Relaxed surfaces of NbHf5Sc2N8 (I4/mmm)

Miller indices refer to the conventional cell with roughly a = 6.4 Å, c = 9.0 Å. A slab's termination, or an adsorbate's site, needn't be the most stable one. Unless it was free, the lattice is the bulk crystal's, which may come from another functional.

A (110) slab (10 Hf, 16 N, 2 Nb and 4 Sc atoms), relaxed in RPBE with the first 16 atoms held:
32
Lattice="6.4279 0 0 -0.0053 6.4279 0 0 0 21.8469" pbc="T T F"
N 1.583 1.584 6.195
N 4.832 1.594 6.176
N 1.59 4.834 6.176
N 4.84 4.844 6.195
Hf 0 0 6.353
Hf 3.214 0 6.361
Hf -0.003 3.214 6.361
Nb 3.211 3.214 6.435
N 0 0 8.497
N 3.214 0 8.524
Hf 1.606 1.607 8.524
Sc 4.82 1.607 8.524
N -0.003 3.214 8.524
N 3.211 3.214 8.55
Sc 1.603 4.821 8.524
Hf 4.817 4.821 8.524
Hf 3.211 3.214 10.748
Hf 3.214 0 10.771
N 1.623 1.625 10.83
N 4.803 1.623 10.832
Hf -0.003 3.214 10.771
N 1.619 4.805 10.832
N 4.799 4.803 10.83
Nb 0 0 10.875
Hf 1.563 1.564 12.962
Sc 4.823 1.604 13.013
Sc 1.6 4.824 13.013
Hf 4.86 4.864 12.962
N 3.214 0 13.066
N -0.003 3.214 13.066
N 3.211 3.214 13.055
N 0 0 13.222

A (110) slab with OH added as an adsorbate (1 H, 10 Hf, 16 N, 2 Nb, 1 O and 4 Sc atoms), relaxed in RPBE with the first 16 atoms held:
34
Lattice="6.4279 0 0 -0.0053 6.4279 0 0 0 21.8469" pbc="T T F"
N 1.583 1.584 6.195
N 4.832 1.594 6.176
N 1.59 4.834 6.176
N 4.84 4.844 6.195
Hf 0 0 6.353
Hf 3.214 0 6.361
Hf -0.003 3.214 6.361
Nb 3.211 3.214 6.435
N 0 0 8.497
N 3.214 0 8.524
Hf 1.606 1.607 8.524
Sc 4.82 1.607 8.524
N -0.003 3.214 8.524
N 3.211 3.214 8.55
Sc 1.603 4.821 8.524
Hf 4.817 4.821 8.524
N 4.806 1.627 10.828
Hf 3.236 3.239 10.752
Hf 6.398 3.255 10.763
N 1.623 4.807 10.828
Hf 3.25 6.4 10.763
Nb 6.389 6.394 10.756
N 1.616 1.618 10.851
N 4.792 4.796 10.88
Hf 1.58 1.581 12.937
N 3.192 0.007 13.021
Sc 4.82 1.588 12.994
N 0.004 3.192 13.021
N 3.183 3.186 13.031
Sc 1.584 4.821 12.994
N 6.414 6.419 13.064
Hf 4.824 4.829 13.286
O 4.822 4.825 15.286
H 4.338 4.349 15.97

A (110) slab with OH added as an adsorbate (1 H, 10 Hf, 16 N, 2 Nb, 1 O and 4 Sc atoms), relaxed in RPBE with the first 16 atoms held:
34
Lattice="6.4279 0 0 -0.0053 6.4279 0 0 0 21.8469" pbc="T T F"
N 0 0 6.167
N 3.214 0 6.271
Sc 4.827 1.599 6.346
N -0.003 3.214 6.271
N 3.211 3.214 6.296
Sc 1.595 4.828 6.346
Hf 1.56 1.561 6.4
Hf 4.863 4.867 6.4
Nb 0 0 8.55
Hf 3.214 0 8.55
N 1.628 1.629 8.55
N 4.801 1.626 8.55
Hf -0.003 3.214 8.55
Hf 3.211 3.214 8.55
N 1.622 4.802 8.55
N 4.795 4.799 8.55
Sc 4.828 1.632 10.826
Hf 1.603 1.656 10.818
N 3.211 3.215 10.758
Sc 1.595 4.797 10.822
Hf 4.82 4.773 10.818
N 0 0.001 10.899
N 3.215 0.001 10.884
N -0.003 3.213 10.89
Nb 3.212 3.217 12.906
Hf 3.213 -0.001 12.991
Hf -0.003 6.425 13.005
N 1.589 1.572 13.103
N 4.818 1.584 13.15
N 1.609 4.846 13.138
N 4.834 4.856 13.101
Hf -0.002 3.213 13.355
O 0.034 3.264 15.353
H 6.012 2.758 16.04

A (110) slab with CO added as an adsorbate (1 C, 10 Hf, 16 N, 2 Nb, 1 O and 4 Sc atoms), relaxed in RPBE with the first 16 atoms held:
34
Lattice="6.4279 0 0 -0.0053 6.4279 0 0 0 21.8469" pbc="T T F"
N 0 0 6.167
N 3.214 0 6.271
Sc 4.827 1.599 6.346
N -0.003 3.214 6.271
N 3.211 3.214 6.296
Sc 1.595 4.828 6.346
Hf 1.56 1.561 6.4
Hf 4.863 4.867 6.4
Nb 0 0 8.55
Hf 3.214 0 8.55
N 1.628 1.629 8.55
N 4.801 1.626 8.55
Hf -0.003 3.214 8.55
Hf 3.211 3.214 8.55
N 1.622 4.802 8.55
N 4.795 4.799 8.55
Hf 1.631 1.632 10.821
Sc 4.803 1.623 10.837
N 3.211 3.214 10.756
Sc 1.62 4.804 10.837
Hf 4.792 4.796 10.822
N 0 0 10.889
N 3.214 0 10.905
N -0.002 3.214 10.905
Hf 0 0 13
Hf 3.215 0 13.042
Hf -0.002 3.214 13.041
N 1.559 1.56 13.107
N 4.868 1.56 13.128
Nb 3.213 3.214 13.119
N 1.557 4.867 13.129
N 4.865 4.868 13.107
C 3.218 3.211 15.205
O 3.224 3.206 16.38

A (110) slab with CO added as an adsorbate (1 C, 10 Hf, 16 N, 2 Nb, 1 O and 4 Sc atoms), relaxed in RPBE with the first 16 atoms held:
34
Lattice="6.4279 0 0 -0.0053 6.4279 0 0 0 21.8469" pbc="T T F"
N 0 0 6.167
N 3.214 0 6.271
Sc 4.827 1.599 6.346
N -0.003 3.214 6.271
N 3.211 3.214 6.296
Sc 1.595 4.828 6.346
Hf 1.56 1.561 6.4
Hf 4.863 4.867 6.4
Nb 0 0 8.55
Hf 3.214 0 8.55
N 1.628 1.629 8.55
N 4.801 1.626 8.55
Hf -0.003 3.214 8.55
Hf 3.211 3.214 8.55
N 1.622 4.802 8.55
N 4.795 4.799 8.55
Hf 1.603 1.638 10.805
Sc 4.808 1.627 10.838
N 3.191 3.21 10.785
Sc 1.598 4.798 10.833
Hf 4.801 4.783 10.827
N 3.207 0 10.908
N 0.002 3.214 10.915
N -0.005 6.425 10.886
Hf 3.206 0.003 13.032
N 4.862 1.506 13.044
N 4.863 4.925 13.029
Hf 0.002 6.427 13.001
N 1.57 1.581 13.111
Nb 3.31 3.229 13.141
N 1.575 4.856 13.144
Hf 6.335 3.21 13.195
C 4.356 3.24 14.888
O 5.459 3.242 15.436
